Relaxed structures from a DFT study of Ir(MeCp)(chd) adsorbed on Ir(111) precovered with 3.7 NH per nm²

They can include metastable forms and reference structures, such as a clean host or a free molecule. Learned potentials proposed many of the starting structures, and made any amorphous part.

A slab (C12H21Ir151N6), relaxed in rev-vdW-DF2 with the first 100 atoms held:
190
Lattice="13.643 0 0 -6.8215 11.8152 0 0 0 32.5" pbc="T T F"
Ir 1.364 0.788 6
Ir 4.093 0.788 6
Ir 6.822 0.788 6
Ir 9.55 0.788 6
Ir 12.279 0.788 6
Ir 0 3.151 6
Ir 2.729 3.151 6
Ir 5.457 3.151 6
Ir 8.186 3.151 6
Ir 10.914 3.151 6
Ir -1.364 5.514 6
Ir 1.364 5.514 6
Ir 4.093 5.514 6
Ir 6.822 5.514 6
Ir 9.55 5.514 6
Ir -2.729 7.877 6
Ir 0 7.877 6
Ir 2.729 7.877 6
Ir 5.457 7.877 6
Ir 8.186 7.877 6
Ir -4.093 10.24 6
Ir -1.364 10.24 6
Ir 1.364 10.24 6
Ir 4.093 10.24 6
Ir 6.822 10.24 6
Ir 0 0 8.228
Ir 2.729 0 8.228
Ir 5.457 0 8.228
Ir 8.186 0 8.228
Ir 10.914 0 8.228
Ir -1.364 2.363 8.228
Ir 1.364 2.363 8.228
Ir 4.093 2.363 8.228
Ir 6.822 2.363 8.228
Ir 9.55 2.363 8.228
Ir -2.729 4.726 8.228
Ir 0 4.726 8.228
Ir 2.729 4.726 8.228
Ir 5.457 4.726 8.228
Ir 8.186 4.726 8.228
Ir -4.093 7.089 8.228
Ir -1.364 7.089 8.228
Ir 1.364 7.089 8.228
Ir 4.093 7.089 8.228
Ir 6.822 7.089 8.228
Ir -5.457 9.452 8.228
Ir -2.729 9.452 8.228
Ir 0 9.452 8.228
Ir 2.729 9.452 8.228
Ir 5.457 9.452 8.228
Ir 0 1.575 10.456
Ir 2.729 1.575 10.456
Ir 5.457 1.575 10.456
Ir 8.186 1.575 10.456
Ir 10.914 1.575 10.456
Ir -1.364 3.938 10.456
Ir 1.364 3.938 10.456
Ir 4.093 3.938 10.456
Ir 6.822 3.938 10.456
Ir 9.55 3.938 10.456
Ir -2.729 6.301 10.456
Ir 0 6.301 10.456
Ir 2.729 6.301 10.456
Ir 5.457 6.301 10.456
Ir 8.186 6.301 10.456
Ir -4.093 8.664 10.456
Ir -1.364 8.664 10.456
Ir 1.364 8.664 10.456
Ir 4.093 8.664 10.456
Ir 6.822 8.664 10.456
Ir -5.457 11.028 10.456
Ir -2.729 11.028 10.456
Ir 0 11.028 10.456
Ir 2.729 11.028 10.456
Ir 5.457 11.028 10.456
Ir 1.364 0.788 12.684
Ir 4.093 0.788 12.684
Ir 6.822 0.788 12.684
Ir 9.55 0.788 12.684
Ir 12.279 0.788 12.684
Ir 0 3.151 12.684
Ir 2.729 3.151 12.684
Ir 5.457 3.151 12.684
Ir 8.186 3.151 12.684
Ir 10.914 3.151 12.684
Ir -1.364 5.514 12.684
Ir 1.364 5.514 12.684
Ir 4.093 5.514 12.684
Ir 6.822 5.514 12.684
Ir 9.55 5.514 12.684
Ir -2.729 7.877 12.684
Ir 0 7.877 12.684
Ir 2.729 7.877 12.684
Ir 5.457 7.877 12.684
Ir 8.186 7.877 12.684
Ir -4.093 10.24 12.684
Ir -1.364 10.24 12.684
Ir 1.364 10.24 12.684
Ir 4.093 10.24 12.684
Ir 6.822 10.24 12.684
Ir 2.732 0 14.905
Ir 5.456 0.001 14.864
Ir 8.187 0.003 14.911
Ir 10.912 0.003 14.871
Ir 13.639 -0.001 14.9
Ir 12.281 2.349 14.916
Ir 1.366 2.362 14.883
Ir 4.095 2.354 14.928
Ir 6.808 2.361 14.915
Ir 9.556 2.366 14.908
Ir 0.003 4.732 14.905
Ir 2.736 4.726 14.913
Ir 5.46 4.728 14.859
Ir 8.183 4.728 14.907
Ir 10.91 4.727 14.889
Ir -1.366 7.082 14.898
Ir 1.364 7.089 14.868
Ir 4.093 7.083 14.905
Ir 6.828 7.08 14.912
Ir 9.548 7.089 14.895
Ir -5.459 9.456 14.897
Ir -2.723 9.46 14.899
Ir 0.001 9.452 14.911
Ir 2.73 9.452 14.907
Ir 5.455 9.456 14.896
Ir 5.447 1.562 17.13
Ir 8.192 1.629 17.066
Ir 10.923 1.632 17.145
Ir -1.324 3.912 17.079
Ir 4.049 3.919 17.144
Ir 1.363 3.958 17.076
Ir 2.735 6.3 17.141
Ir -1.412 8.632 17.057
Ir 4.133 8.647 17.066
Ir -4.1 8.726 17.076
Ir 6.827 8.672 17.072
Ir -0.013 1.604 17.168
Ir 2.726 1.61 17.167
Ir 6.831 3.904 17.164
Ir 9.545 3.916 17.17
Ir -2.691 6.321 17.179
Ir -0.063 6.275 17.152
Ir 8.192 6.349 17.164
Ir 5.46 6.354 17.152
Ir 1.361 8.722 17.177
Ir -5.464 11.002 17.168
Ir -2.729 10.988 17.164
Ir 0.051 11.001 17.182
Ir 2.677 11.002 17.176
Ir 5.469 10.991 17.162
N 1.337 7.091 18.35
N 10.903 0.014 18.355
N 1.356 0.792 18.407
N 5.449 4.736 18.358
N 9.56 5.525 18.395
N -1.35 11.799 18.387
H 10.904 0.023 19.38
H 1.357 0.753 19.431
H 5.452 4.753 19.383
H 9.558 5.52 19.419
H 1.329 7.041 19.377
H -1.35 11.802 19.411
H 0.399 3.208 19.956
H 3.082 3.523 20.121
H 4.229 6.698 20.33
C 0.917 4.063 20.385
C 2.34 4.225 20.499
C 0.295 5.206 20.968
H -0.774 5.383 21.046
C 2.625 5.496 21.119
C 3.959 6.158 21.256
C 1.335 6.081 21.435
H 4.747 5.419 21.47
H 1.189 7.041 21.928
H 3.958 6.883 22.082
Ir 1.595 4.217 22.57
H 3.121 1.899 22.947
H 0.65 1.687 23.511
C 2.675 2.674 23.581
C 1.255 2.537 23.83
H 4.572 3.441 24.229
C 0.673 3.708 24.42
H -0.402 3.807 24.577
C 1.633 4.769 24.637
C 3.59 3.21 24.669
H 1.209 5.749 24.884
H 3.632 5.337 25.17
C 2.967 4.468 25.298
H 3.766 2.428 25.43
H 2.826 4.343 26.388
